Relaxed point defects in MgIn4ON4 (Pmn21)

Each is one defect in a periodic cell, named by the atoms that it adds and removes. Nearby atoms may have rearranged, and its site needn't be the most stable one. Unless it was free, the lattice is the bulk crystal's, which may come from another functional.

N in place of one Mg atom (In48Mg11N49O12, charge +1), loosely relaxed in r2SCAN+rVV10:
120
Lattice="0 0 9.7777 10.4643 0 0 0 17.4024 0" pbc="T T T"
In 3.495 4.222 -0.001
In 3.479 14.907 0.018
In 6.985 14.907 0.018
Mg 3.528 0.733 0.078
Mg 6.941 0.733 0.078
In 10.462 4.514 0.222
O 5.235 0.754 1.176
N 1.738 7.805 1.227
N 5.229 7.801 1.221
N 8.718 7.806 1.227
N 1.739 11.378 1.209
N 5.23 11.366 1.197
N 8.721 11.378 1.209
N 1.737 15.004 1.227
N 5.231 14.993 1.22
N 8.726 15.003 1.227
N 1.766 4.218 1.274
N 5.229 4.202 1.253
N 8.693 4.221 1.275
O 2.095 0.77 1.37
O 8.385 0.772 1.363
In 5.23 6.029 2.41
In 1.743 9.617 2.417
In 5.23 9.604 2.411
In 8.717 9.617 2.418
In 1.734 13.197 2.379
In 5.231 13.176 2.371
In 8.728 13.196 2.379
In 1.768 2.434 2.527
In 5.232 2.445 2.512
In 8.698 2.437 2.526
In 1.767 6.065 2.466
In 8.69 6.066 2.467
Mg 1.768 16.617 2.484
Mg 5.234 16.605 2.472
Mg 8.703 16.618 2.483
N 3.489 13.145 3.621
N 6.971 13.144 3.62
N 10.463 13.164 3.641
O 0.002 16.65 3.611
O 3.525 16.615 3.625
O 6.945 16.616 3.623
N -0.001 2.398 3.728
N 3.503 6.039 3.69
N 6.955 6.038 3.692
N 10.46 6.025 3.676
N 3.487 9.587 3.661
N 6.971 9.587 3.661
N 10.462 9.59 3.663
N 3.508 2.426 3.783
N 6.956 2.424 3.781
In 10.462 4.218 4.822
In 3.487 11.386 4.848
In 6.975 11.386 4.848
Mg 0.002 0.74 4.927
Mg 3.537 0.718 4.906
Mg 6.935 0.718 4.906
In 3.523 4.255 4.85
In 6.938 4.252 4.851
In 3.495 7.836 4.883
In 6.965 7.836 4.883
In 10.462 7.828 4.872
In 10.463 11.393 4.85
In 0 14.897 4.908
In 3.507 14.866 4.892
In 6.957 14.866 4.89
O 1.76 0.743 6.055
O 5.235 0.743 6.083
O 8.71 0.743 6.056
N 1.718 4.257 6.119
N 8.742 4.255 6.12
N 1.74 7.803 6.118
N 5.229 7.807 6.134
N 8.719 7.803 6.118
N 1.743 11.385 6.098
N 5.23 11.38 6.099
N 8.717 11.385 6.097
N 1.765 14.975 6.088
N 5.232 14.979 6.129
N 8.696 14.974 6.086
N 5.23 4.246 6.161
In 2.031 2.491 7.154
In 8.44 2.489 7.159
In 5.229 6.044 7.343
In 1.756 6.051 7.329
In 8.703 6.05 7.327
In 1.745 9.617 7.299
In 5.23 9.616 7.311
In 8.717 9.618 7.299
In 1.732 13.194 7.29
In 5.232 13.18 7.296
In 8.73 13.194 7.29
In 5.234 2.479 7.364
Mg 1.769 16.569 7.357
Mg 5.235 16.588 7.38
Mg 8.701 16.568 7.357
O 0.002 16.499 8.255
N 3.482 9.586 8.55
N 6.978 9.586 8.55
N 10.462 9.608 8.541
N 3.482 13.166 8.538
N 6.98 13.166 8.538
O 3.502 16.656 8.475
O 6.967 16.656 8.475
N 3.49 2.395 8.615
N 6.974 2.395 8.614
N 3.48 6.006 8.586
N 6.978 6.006 8.585
N 10.46 6.028 8.563
N 10.463 13.19 8.551
N 10.445 2.013 8.84
N 10.46 1.084 9.52
In 3.481 11.385 9.738
In 6.981 11.385 9.738
In 10.463 11.415 9.736
In 6.965 4.221 9.777
In 3.485 7.821 9.757
In 6.974 7.821 9.756
In 10.461 7.875 9.764
In 0 15.012 9.766

N in place of one Mg atom (In48Mg11N49O12, charge -1), loosely relaxed in r2SCAN+rVV10:
120
Lattice="0 0 9.7777 10.4643 0 0 0 17.4024 0" pbc="T T T"
Mg 3.544 0.784 0.024
Mg 6.925 0.784 0.027
In 3.47 14.942 0.022
In 6.98 14.944 0.023
N 10.404 1.607 0.283
N 0.121 0.507 0.476
O 5.232 0.785 1.122
N 1.736 4.201 1.191
N 5.232 4.208 1.176
N 8.725 4.209 1.193
N 1.734 7.815 1.208
N 5.225 7.815 1.202
N 8.714 7.817 1.21
N 1.731 11.382 1.206
N 5.222 11.382 1.19
N 8.713 11.383 1.207
N 1.728 15.013 1.236
N 5.224 15.025 1.231
N 8.722 15.015 1.237
O 2.299 0.749 1.485
O 8.172 0.747 1.48
In 1.745 6.015 2.388
In 5.229 6.006 2.373
In 8.708 6.017 2.389
In 1.734 9.608 2.406
In 5.224 9.608 2.397
In 8.712 9.609 2.407
In 1.726 13.203 2.375
In 5.223 13.198 2.364
In 8.722 13.204 2.375
In 1.8 2.465 2.513
In 5.234 2.469 2.472
In 8.664 2.462 2.505
Mg 1.805 16.615 2.527
Mg 8.65 16.618 2.529
Mg 5.227 16.67 2.472
N 3.49 6.029 3.63
N 6.964 6.029 3.637
N 10.458 6.033 3.625
N 3.481 9.6 3.648
N 6.964 9.601 3.649
N 3.484 13.158 3.619
N 6.962 13.158 3.618
N 10.456 13.175 3.641
O 10.461 16.66 3.611
N 10.463 2.417 3.672
N 10.455 9.604 3.655
O 3.54 16.627 3.679
O 6.913 16.627 3.678
N 3.533 2.458 3.761
N 6.932 2.458 3.762
In -0.001 4.231 4.81
In 3.483 7.81 4.834
In 6.965 7.812 4.836
In 10.457 7.809 4.836
In 3.477 11.394 4.841
In 6.968 11.395 4.84
In 10.454 11.401 4.846
Mg -0.001 0.784 4.919
Mg 3.506 0.786 4.942
Mg 6.955 0.786 4.941
In 3.507 4.254 4.871
In 6.957 4.253 4.872
In 3.511 14.88 4.904
In 6.937 14.88 4.903
In 10.458 14.918 4.911
O 1.742 0.777 6.035
O 8.718 0.776 6.034
O 5.23 0.753 6.075
N 1.736 4.278 6.073
N 5.232 4.277 6.146
N 8.727 4.274 6.077
N 1.737 7.821 6.085
N 5.223 7.816 6.093
N 8.711 7.822 6.086
N 1.736 11.4 6.096
N 5.222 11.392 6.095
N 8.708 11.401 6.096
N 1.763 14.977 6.084
N 8.685 14.978 6.082
N 5.224 14.97 6.153
In 1.602 2.525 7.333
In 5.231 2.498 7.344
In 8.858 2.52 7.33
In 1.745 6.04 7.285
In 8.71 6.041 7.285
In 5.228 6.055 7.324
In 1.734 9.612 7.28
In 5.223 9.608 7.285
In 8.712 9.614 7.281
In 1.724 13.21 7.294
In 5.223 13.18 7.312
In 8.723 13.212 7.293
Mg 1.746 16.615 7.326
Mg 8.708 16.615 7.326
Mg 5.229 16.612 7.365
O 10.458 16.437 8.204
N 3.411 2.407 8.512
N 7.052 2.406 8.508
N 10.459 6.047 8.535
N 3.476 9.599 8.532
N 6.969 9.601 8.533
N 10.455 9.604 8.532
O 3.493 16.658 8.464
O 6.962 16.658 8.464
N 3.471 6.028 8.558
N 6.982 6.03 8.557
N 3.471 13.182 8.551
N 6.976 13.184 8.551
N 10.455 13.184 8.555
In 3.48 4.195 9.706
In 6.985 4.196 9.705
In 10.462 4.282 9.75
In 3.478 7.821 9.739
In 6.973 7.822 9.739
In 10.456 7.836 9.741
In 3.47 11.389 9.731
In 6.975 11.391 9.731
In 10.454 11.403 9.729
In 10.458 15.025 9.756

N in place of one In atom (In47Mg12N49O12, charge +2), loosely relaxed in r2SCAN+rVV10:
120
Lattice="0 0 9.7777 10.4643 0 0 0 17.4024 0" pbc="T T T"
Mg 3.496 0.793 0.036
Mg 6.978 0.792 0.037
In 10.462 11.334 0.058
N 0.004 14.443 0.383
N 1.165 14.822 0.97
N 9.306 14.813 0.977
O 1.748 0.672 1.139
O 5.236 0.747 1.149
O 8.724 0.67 1.139
N 1.75 4.225 1.19
N 5.232 4.249 1.183
N 8.714 4.224 1.19
N 1.744 7.827 1.218
N 5.231 7.844 1.244
N 8.716 7.826 1.218
N 1.751 11.37 1.234
N 8.708 11.365 1.236
N 5.232 14.995 1.23
N 5.23 11.378 1.261
In 1.743 2.47 2.429
In 5.234 2.515 2.439
In 8.726 2.468 2.429
In 1.745 6.007 2.394
In 5.231 6.021 2.403
In 8.717 6.006 2.394
In 5.232 13.18 2.408
Mg 1.622 16.591 2.437
Mg 8.852 16.587 2.436
In 1.745 9.564 2.461
In 5.231 9.6 2.48
In 8.715 9.561 2.463
In 1.7 13.084 2.464
In 8.76 13.08 2.463
Mg 5.236 16.643 2.468
O 3.413 16.585 3.524
O 7.059 16.581 3.523
N 3.488 2.398 3.647
N 6.979 2.396 3.646
N 3.483 6.031 3.649
N 6.977 6.029 3.65
N 10.462 6.027 3.642
N 3.461 13.221 3.635
N 7 13.217 3.637
O 0.005 16.604 3.631
N 0.001 2.384 3.652
N 3.47 9.649 3.724
N 6.99 9.647 3.726
N 10.462 9.638 3.71
N 10.462 13.182 3.714
In 0 4.206 4.817
In 3.481 4.209 4.821
In 6.984 4.207 4.821
Mg 0.005 0.785 4.936
Mg 3.471 0.772 4.88
Mg 7.003 0.769 4.879
In 3.481 7.798 4.862
In 6.979 7.795 4.863
In 10.463 7.79 4.862
In 3.455 11.433 4.918
In 7.007 11.431 4.919
In 3.474 14.933 4.941
In 6.994 14.93 4.94
In 10.462 11.386 4.951
In 0.001 14.92 4.992
O 5.236 0.717 5.996
O 1.769 0.76 6.005
O 8.703 0.758 6.005
N 1.74 4.24 6.078
N 5.232 4.229 6.066
N 8.724 4.239 6.078
N 1.737 7.838 6.11
N 5.229 7.815 6.095
N 8.723 7.837 6.11
N 5.23 11.429 6.124
N 5.234 14.998 6.142
N 1.713 11.497 6.239
N 8.748 11.497 6.242
N 1.747 15.005 6.188
N 8.719 15.004 6.189
In 1.737 2.494 7.339
In 5.235 2.485 7.313
In 8.733 2.493 7.339
In 1.743 6.023 7.287
In 5.232 6.01 7.279
In 8.72 6.021 7.287
In 1.752 9.604 7.315
In 5.23 9.588 7.286
In 8.71 9.603 7.316
In 5.233 13.203 7.325
In 1.732 13.301 7.448
In 8.733 13.301 7.448
Mg 5.236 16.648 7.371
Mg 1.689 16.681 7.391
Mg 8.782 16.68 7.392
O 0.003 16.794 8.34
N 3.494 2.394 8.545
N 6.973 2.393 8.545
N 3.489 6.027 8.536
N 6.973 6.026 8.535
N 10.463 6.055 8.54
N 3.496 9.593 8.549
N 6.963 9.592 8.549
O 3.482 16.635 8.519
O 6.989 16.633 8.521
N 0.002 2.441 8.573
N 10.462 9.654 8.557
N 3.497 13.153 8.613
N 6.969 13.152 8.614
N 0.003 13.6 9.083
Mg 0.004 0.716 9.732
In 0 4.236 9.721
In 3.49 4.211 9.706
In 6.975 4.21 9.706
In 3.499 7.794 9.749
In 6.964 7.793 9.749
In 10.463 7.817 9.748
In 3.51 11.332 9.773
In 6.951 11.33 9.773
In 3.451 14.919 9.754
In 7.013 14.918 9.755

N in place of one In atom (In47Mg12N49O12, charge -2), loosely relaxed in r2SCAN+rVV10:
120
Lattice="0 0 9.7777 10.4643 0 0 0 17.4024 0" pbc="T T T"
In 0.007 14.931 0.026
In 3.494 14.906 0.014
In 6.984 14.906 0.012
Mg 3.488 0.772 0.061
Mg 6.97 0.773 0.06
Mg 10.461 0.766 0.065
N 10.449 7.803 0.537
N 5.238 7.804 1.134
O 1.744 0.739 1.179
O 5.229 0.747 1.175
O 8.714 0.739 1.178
N 1.729 4.198 1.237
N 5.225 4.218 1.213
N 8.721 4.2 1.239
N 1.145 7.666 1.17
N 9.287 7.679 1.175
N 1.741 11.395 1.201
N 5.239 11.396 1.192
N 8.737 11.395 1.2
N 1.756 15.014 1.243
N 5.239 15.022 1.23
N 8.722 15.014 1.242
In 5.24 9.58 2.342
In 5.229 6.038 2.361
In 1.705 9.621 2.383
In 8.777 9.631 2.395
In 1.75 13.194 2.394
In 5.24 13.196 2.374
In 8.729 13.195 2.392
In 1.737 2.472 2.505
In 5.225 2.497 2.487
In 8.713 2.472 2.505
In 1.66 5.937 2.48
In 8.792 5.938 2.482
Mg 1.75 16.624 2.502
Mg 5.234 16.631 2.494
Mg 8.718 16.624 2.501
N 3.473 6.03 3.608
N 6.981 6.029 3.612
N 3.48 9.549 3.579
N 7 9.553 3.582
N 0.007 13.184 3.643
N 3.504 13.184 3.632
N 6.976 13.184 3.632
O 0.002 16.657 3.608
O 3.495 16.667 3.61
O 6.975 16.667 3.61
N 3.489 2.404 3.715
N 6.962 2.404 3.715
N 10.457 2.378 3.722
N 0.013 9.587 3.67
N 10.459 5.939 3.793
In 3.483 7.798 4.846
In 6.985 7.799 4.847
In 3.506 11.362 4.795
In 6.978 11.365 4.8
In 3.483 4.239 4.859
In 6.966 4.238 4.859
In 0.003 7.794 4.885
In 0.01 11.399 4.864
In 0.007 14.908 4.916
In 3.497 14.905 4.91
In 6.981 14.905 4.91
Mg 3.487 0.776 4.953
Mg 6.971 0.776 4.953
Mg 10.461 0.756 4.959
In 10.459 4.15 4.958
N 1.788 11.408 6.046
N 8.697 11.405 6.049
O 1.745 0.744 6.061
O 8.713 0.743 6.061
O 5.228 0.754 6.067
N 1.773 4.222 6.139
N 8.678 4.221 6.137
N 5.225 4.26 6.119
N 1.762 7.803 6.101
N 5.234 7.798 6.089
N 8.707 7.804 6.1
N 5.242 11.359 6.064
N 1.756 15.018 6.126
N 5.239 15.005 6.135
N 8.722 15.017 6.126
In 5.226 6.048 7.344
In 1.718 9.613 7.288
In 5.24 9.584 7.298
In 8.767 9.609 7.294
In 1.75 13.182 7.268
In 5.24 13.163 7.264
In 8.731 13.18 7.268
In 1.74 2.49 7.389
In 5.224 2.512 7.372
In 8.71 2.489 7.389
In 1.683 6.047 7.357
In 8.771 6.044 7.352
Mg 1.745 16.63 7.385
Mg 5.234 16.63 7.385
Mg 8.724 16.629 7.385
N 0.013 9.785 8.427
N 3.483 9.596 8.533
N 6.997 9.593 8.536
N 0.008 13.243 8.52
N 3.496 13.175 8.526
N 6.983 13.175 8.526
O 0.003 16.672 8.494
O 3.49 16.666 8.496
O 6.979 16.666 8.495
N 3.488 2.399 8.604
N 6.961 2.4 8.603
N 10.457 2.369 8.596
N 3.465 6.032 8.585
N 6.99 6.027 8.58
N 10.457 5.969 8.586
In 10.457 4.22 9.726
In 3.353 7.831 9.736
In 7.11 7.824 9.731
In 0.009 11.411 9.683
In 3.488 11.381 9.726
In 6.99 11.381 9.725
In 3.47 4.221 9.754
In 6.98 4.22 9.754

N in place of one In atom (In47Mg12N49O12, charge +1, atomic moments summing to 0.7 μB), loosely relaxed in r2SCAN+rVV10:
120
Lattice="0 0 9.7777 10.4643 0 0 0 17.4024 0" pbc="T T T"
Mg 3.493 0.785 0.035
Mg 6.976 0.785 0.037
In 10.463 11.354 0.052
N 0.002 14.461 0.368
N 1.165 14.816 0.975
N 9.3 14.848 0.951
O 1.746 0.673 1.139
O 5.235 0.747 1.149
O 8.723 0.675 1.139
N 1.75 4.221 1.198
N 5.232 4.246 1.189
N 8.714 4.222 1.198
N 1.745 7.82 1.224
N 5.231 7.84 1.247
N 8.717 7.824 1.225
N 1.754 11.36 1.235
N 8.709 11.371 1.238
N 5.235 14.993 1.218
N 5.232 11.377 1.253
In 1.741 2.463 2.434
In 5.233 2.51 2.443
In 8.725 2.465 2.434
In 1.745 6.006 2.401
In 5.231 6.022 2.408
In 8.717 6.009 2.4
In 1.7 13.096 2.445
In 8.755 13.118 2.438
In 5.235 13.181 2.403
Mg 1.622 16.574 2.425
Mg 8.85 16.576 2.426
In 1.746 9.568 2.461
In 5.233 9.606 2.48
In 8.716 9.575 2.461
Mg 5.235 16.633 2.462
O 3.414 16.587 3.518
O 7.057 16.586 3.519
N 10.463 6.023 3.65
N 3.462 13.214 3.629
N 6.999 13.211 3.637
O 0.004 16.608 3.624
N 0.001 2.383 3.659
N 3.488 2.395 3.652
N 6.978 2.395 3.652
N 3.484 6.026 3.656
N 6.977 6.026 3.657
N -0.001 9.633 3.712
N 3.473 9.644 3.724
N 6.99 9.644 3.727
N 10.459 13.179 3.702
In 0 4.205 4.824
In 3.48 4.206 4.827
In 6.984 4.206 4.827
Mg 0.003 0.778 4.935
Mg 3.471 0.763 4.878
Mg 7.001 0.763 4.878
In 3.483 7.8 4.866
In 6.98 7.8 4.866
In 10.463 7.794 4.865
In 3.454 11.435 4.916
In 7.008 11.435 4.92
In 10.461 11.394 4.943
In 3.474 14.925 4.932
In 6.995 14.923 4.935
In 0.002 14.911 4.98
O 5.236 0.717 5.997
O 1.769 0.763 6.003
O 8.701 0.76 6.005
N 1.74 4.238 6.086
N 5.232 4.225 6.074
N 8.723 4.237 6.086
N 1.738 7.835 6.114
N 5.231 7.81 6.1
N 8.723 7.834 6.116
N 5.229 11.425 6.124
N 5.233 14.997 6.134
N 1.712 11.498 6.237
N 8.751 11.496 6.241
N 1.748 15.007 6.177
N 8.721 15.006 6.18
In 1.735 2.49 7.344
In 5.233 2.48 7.318
In 8.732 2.489 7.344
In 1.742 6.025 7.293
In 5.232 6.01 7.285
In 8.721 6.024 7.293
In 1.749 9.61 7.317
In 5.231 9.592 7.288
In 8.714 9.609 7.319
In 5.232 13.204 7.323
In 1.72 13.306 7.448
In 8.748 13.304 7.449
Mg 5.237 16.639 7.369
Mg 1.693 16.677 7.383
Mg 8.78 16.674 7.387
O 0.005 16.808 8.326
N 3.489 6.024 8.542
N 6.973 6.024 8.542
N 10.463 6.054 8.548
O 3.484 16.64 8.507
O 6.989 16.633 8.516
N 0.001 2.442 8.581
N 3.493 2.393 8.551
N 6.972 2.391 8.551
N 3.496 9.59 8.55
N 6.965 9.59 8.551
N 0 9.653 8.564
N 3.493 13.158 8.607
N 6.972 13.153 8.603
N 0.001 13.594 9.083
Mg 0.003 0.711 9.734
In 0 4.238 9.728
In 3.489 4.21 9.712
In 6.975 4.209 9.712
In 3.497 7.797 9.753
In 6.965 7.798 9.754
In 10.463 7.823 9.754
In 3.508 11.337 9.77
In 6.958 11.337 9.771
In 3.436 14.922 9.759
In 7.032 14.911 9.76

Mg in place of one O atom (In48Mg13N48O11, charge +2), loosely relaxed in r2SCAN+rVV10:
120
Lattice="0 0 9.7777 10.4643 0 0 0 17.4024 0" pbc="T T T"
Mg 3.58 0.762 0.031
Mg 6.894 0.758 0.035
In 3.508 4.266 0.008
In 6.96 4.263 0.009
In 0 14.862 0.004
O 5.235 0.727 1.225
N 1.74 4.246 1.24
N 8.726 4.242 1.241
N 1.736 7.797 1.203
N 5.23 7.799 1.199
N 8.725 7.794 1.204
N 1.737 11.364 1.199
N 5.228 11.395 1.184
N 8.723 11.361 1.199
N 1.782 14.904 1.162
N 8.682 14.904 1.164
N 5.229 15.016 1.236
N 5.233 4.236 1.272
O 1.57 0.65 1.403
O 8.906 0.647 1.404
Mg 2.269 16.397 2.345
In 1.745 6.057 2.434
In 5.232 6.054 2.437
In 8.718 6.054 2.434
In 1.736 9.585 2.397
In 5.23 9.6 2.381
In 8.725 9.582 2.397
In 1.734 13.132 2.408
In 8.728 13.13 2.407
In 5.23 13.171 2.397
Mg 8.217 16.395 2.358
In 5.234 2.508 2.52
In 1.825 2.611 2.549
In 8.646 2.605 2.549
Mg 5.238 16.602 2.542
Mg 0.009 0.437 2.677
N 3.488 9.577 3.627
N 6.972 9.575 3.626
N 10.462 9.591 3.649
N 3.489 13.179 3.646
N 6.972 13.177 3.645
N 0.003 2.24 3.728
N -0.001 5.978 3.68
N 3.486 6.008 3.68
N 6.976 6.006 3.68
N 10.463 13.236 3.659
O 3.615 16.64 3.699
O 6.859 16.638 3.699
N 3.512 2.391 3.762
N 6.957 2.389 3.761
In 10.463 15.151 4.745
In 3.484 11.357 4.821
In 6.978 11.355 4.82
In 10.462 11.408 4.822
In 0.001 4.214 4.89
In 3.51 4.242 4.897
In 6.957 4.24 4.896
In -0.001 7.812 4.855
In 3.49 7.818 4.854
In 6.973 7.816 4.853
Mg 3.514 0.767 5.014
Mg 6.958 0.765 5.014
In 6.969 14.848 4.984
In 3.497 14.851 4.983
Mg 0.003 0.97 5.396
O 5.235 0.755 6.132
N 1.745 4.215 6.118
N 8.72 4.213 6.119
N 1.743 7.804 6.093
N 5.231 7.793 6.096
N 8.718 7.802 6.093
N 5.231 11.336 6.054
N 1.74 11.375 6.064
N 8.718 11.373 6.065
N 1.705 15.025 6.098
N 8.759 15.02 6.102
O 1.804 0.786 6.184
O 8.667 0.783 6.184
N 5.233 4.219 6.159
N 5.233 14.966 6.192
In 1.7 13.184 7.221
In 8.757 13.18 7.226
In 1.741 6.04 7.299
In 5.233 6.041 7.318
In 8.722 6.038 7.3
In 1.74 9.604 7.276
In 5.231 9.581 7.287
In 8.721 9.601 7.277
In 5.233 13.097 7.259
In 5.236 2.501 7.419
Mg 1.77 16.586 7.407
Mg 5.235 16.603 7.399
Mg 8.7 16.583 7.407
In 1.795 2.555 7.455
In 8.675 2.553 7.456
N -0.001 6.004 8.55
N 3.482 9.578 8.525
N 6.978 9.576 8.527
N 10.462 9.583 8.525
N 3.468 13.112 8.467
N 6.991 13.111 8.475
N 10.463 13.15 8.52
O 0.003 16.632 8.495
O 3.496 16.646 8.533
O 6.972 16.645 8.534
N 0.003 2.42 8.607
N 3.48 6.011 8.552
N 6.982 6.009 8.554
N 3.507 2.421 8.678
N 6.962 2.417 8.681
Mg 0.004 0.757 9.73
In 3.482 7.811 9.737
In 6.98 7.809 9.737
In 10.463 7.808 9.727
In 3.473 11.356 9.72
In 6.986 11.353 9.723
In 10.463 11.365 9.718
In 3.531 14.807 9.716
In 6.933 14.81 9.722
In 0.001 4.244 9.764

Mg in place of one O atom (In48Mg13N48O11, charge +4), loosely relaxed in r2SCAN+rVV10:
120
Lattice="0 0 9.7777 10.4643 0 0 0 17.4024 0" pbc="T T T"
Mg 3.599 0.793 0.003
Mg 6.865 0.788 0.005
O 5.23 0.738 1.217
N 1.729 4.267 1.208
N 8.717 4.264 1.209
N 1.736 7.817 1.185
N 5.23 7.816 1.195
N 8.723 7.814 1.186
N 1.745 11.376 1.196
N 5.238 11.401 1.203
N 8.73 11.372 1.197
N 1.77 14.929 1.19
N 8.715 14.923 1.189
N 5.224 4.246 1.26
N 5.247 15.039 1.265
O 1.558 0.667 1.359
O 8.893 0.664 1.357
Mg 2.336 16.466 2.263
Mg 8.126 16.455 2.256
In 1.745 6.078 2.408
In 5.226 6.064 2.423
In 8.707 6.075 2.408
In 1.746 9.59 2.391
In 5.235 9.601 2.393
In 8.723 9.586 2.392
In 1.762 13.137 2.399
In 8.72 13.132 2.4
In 5.243 13.18 2.401
Mg 10.457 0.599 2.524
In 5.224 2.527 2.509
In 1.855 2.679 2.547
In 8.592 2.675 2.547
Mg 5.236 16.634 2.562
N 10.458 5.984 3.642
N 0.002 9.573 3.633
N 3.487 9.592 3.628
N 6.98 9.589 3.629
N 0.009 13.177 3.641
N 3.497 13.184 3.648
N 10.455 2.214 3.685
N 3.477 6.022 3.659
N 6.974 6.02 3.659
N 6.986 13.18 3.65
O 3.589 16.654 3.693
O 6.883 16.65 3.694
N 3.511 2.404 3.763
N 6.936 2.401 3.764
In 3.488 7.823 4.844
In 6.971 7.82 4.844
In 10.462 7.799 4.847
In 0.007 11.332 4.84
In 3.494 11.363 4.824
In 6.982 11.359 4.826
In 3.506 4.27 4.884
In 6.939 4.267 4.884
In 10.455 4.267 4.887
Mg 3.51 0.785 5.013
Mg 6.951 0.782 5.013
In 0.009 14.757 5.026
In 3.524 14.854 4.961
In 6.96 14.851 4.963
Mg 10.462 1.104 5.442
O 5.23 0.761 6.118
N 1.734 4.221 6.094
N 5.222 4.244 6.144
N 8.71 4.218 6.094
N 1.74 7.807 6.081
N 5.229 7.81 6.083
N 8.719 7.802 6.08
N 1.75 11.381 6.072
N 5.236 11.36 6.061
N 8.726 11.375 6.073
N 1.76 15.003 6.142
N 8.722 14.997 6.146
O 1.788 0.782 6.162
O 8.673 0.779 6.161
N 5.241 14.984 6.188
In 1.738 6.049 7.294
In 8.714 6.045 7.294
In 5.226 6.061 7.306
In 1.748 9.59 7.279
In 5.234 9.591 7.279
In 8.721 9.585 7.28
In 1.757 13.13 7.298
In 5.24 13.119 7.262
In 8.726 13.124 7.297
In 5.225 2.522 7.386
In 1.804 2.577 7.441
In 8.646 2.572 7.44
Mg 1.781 16.607 7.407
Mg 5.238 16.619 7.395
Mg 8.693 16.603 7.406
N 3.475 6.028 8.54
N 6.976 6.024 8.54
N 10.457 6.011 8.534
N 0.002 9.591 8.517
N 3.489 9.593 8.521
N 6.978 9.588 8.521
N 3.503 13.13 8.516
N 6.976 13.122 8.513
N 0.009 13.155 8.526
O 0.005 16.621 8.46
O 3.5 16.658 8.535
O 6.975 16.656 8.535
N 10.456 2.431 8.557
N 3.508 2.44 8.655
N 6.941 2.436 8.655
Mg 10.462 0.76 9.644
In 10.455 4.245 9.736
In 3.487 7.822 9.731
In 6.973 7.817 9.731
In 10.462 7.811 9.718
In 3.496 11.347 9.74
In 6.982 11.341 9.739
In 0.006 11.352 9.729
In 3.55 14.842 9.741
In 6.938 14.834 9.735
In 3.508 4.282 9.764
In 6.939 4.278 9.763
In 0.01 14.874 9.775

Mg in place of one O atom (In48Mg13N48O11, charge +3, atomic moments summing to 0.5 μB), relaxed in r2SCAN+rVV10:
120
Lattice="0 0 9.7777 10.4643 0 0 0 17.4024 0" pbc="T T T"
Mg 3.584 0.786 0.016
Mg 6.878 0.784 0.017
In 0.01 14.875 0.001
O 5.23 0.739 1.22
N 1.731 4.259 1.217
N 8.719 4.258 1.218
N 1.737 7.81 1.19
N 5.229 7.814 1.195
N 8.722 7.81 1.19
N 1.744 11.372 1.195
N 5.236 11.403 1.196
N 8.727 11.37 1.194
N 1.781 14.924 1.175
N 8.702 14.921 1.174
N 5.225 4.248 1.258
N 5.245 15.039 1.257
O 1.562 0.668 1.376
O 8.893 0.667 1.375
Mg 2.306 16.441 2.298
Mg 8.155 16.434 2.29
In 1.745 6.071 2.415
In 5.227 6.064 2.424
In 8.709 6.07 2.415
In 1.743 9.589 2.391
In 5.233 9.604 2.387
In 8.723 9.588 2.392
In 1.757 13.137 2.395
In 8.724 13.135 2.395
In 5.241 13.181 2.398
In 5.227 2.529 2.511
In 1.84 2.649 2.543
In 8.612 2.648 2.543
Mg 10.459 0.513 2.6
Mg 5.236 16.632 2.557
N 0.001 9.583 3.635
N 3.487 9.589 3.627
N 6.977 9.589 3.628
N 0.007 13.193 3.639
N 3.496 13.186 3.646
N 6.984 13.186 3.646
N 10.458 2.233 3.695
N 3.48 6.021 3.664
N 6.973 6.021 3.664
N 10.459 5.988 3.653
O 3.599 16.652 3.695
O 6.873 16.651 3.695
N 3.51 2.401 3.758
N 6.941 2.401 3.759
In 3.488 7.823 4.846
In 6.971 7.822 4.846
In 10.462 7.808 4.845
In 0.004 11.363 4.83
In 3.49 11.363 4.821
In 6.981 11.363 4.821
In 10.456 4.248 4.878
In 3.504 4.261 4.881
In 6.945 4.261 4.881
In 0.008 14.899 4.923
Mg 3.51 0.781 5.012
Mg 6.954 0.781 5.012
In 3.519 14.856 4.969
In 6.962 14.856 4.97
Mg 0 1.044 5.408
O 5.232 0.763 6.122
N 1.735 4.223 6.099
N 5.224 4.237 6.142
N 8.713 4.223 6.099
N 1.74 7.809 6.083
N 5.229 7.806 6.087
N 8.718 7.808 6.082
N 1.746 11.382 6.068
N 5.235 11.354 6.056
N 8.724 11.38 6.067
N 1.747 15.011 6.133
N 8.732 15.009 6.135
O 1.794 0.786 6.168
O 8.671 0.785 6.168
N 5.24 14.981 6.192
In 1.739 6.049 7.292
In 8.714 6.048 7.292
In 5.227 6.054 7.307
In 1.746 9.598 7.276
In 5.233 9.59 7.28
In 8.72 9.597 7.276
In 5.238 13.111 7.26
In 8.74 13.148 7.269
In 1.738 13.151 7.27
In 5.227 2.52 7.396
In 1.798 2.572 7.441
In 8.656 2.571 7.44
Mg 1.781 16.604 7.409
Mg 5.238 16.619 7.396
Mg 8.695 16.603 7.409
N 3.476 6.024 8.543
N 6.976 6.023 8.543
N 10.458 6.016 8.535
N 0 9.593 8.517
N 3.487 9.59 8.521
N 6.977 9.588 8.52
N 3.494 13.127 8.498
N 6.982 13.122 8.496
N 0.006 13.157 8.523
O 0.006 16.631 8.472
O 3.501 16.658 8.535
O 6.975 16.657 8.535
N 10.458 2.43 8.575
N 3.505 2.433 8.66
N 6.949 2.431 8.66
Mg 10.463 0.766 9.678
In 10.457 4.254 9.742
In 3.486 7.82 9.73
In 6.974 7.819 9.73
In 10.462 7.816 9.72
In 0.004 11.36 9.724
In 3.49 11.353 9.731
In 6.983 11.35 9.731
In 3.548 14.832 9.73
In 6.938 14.828 9.725
In 3.506 4.278 9.769
In 6.945 4.276 9.768
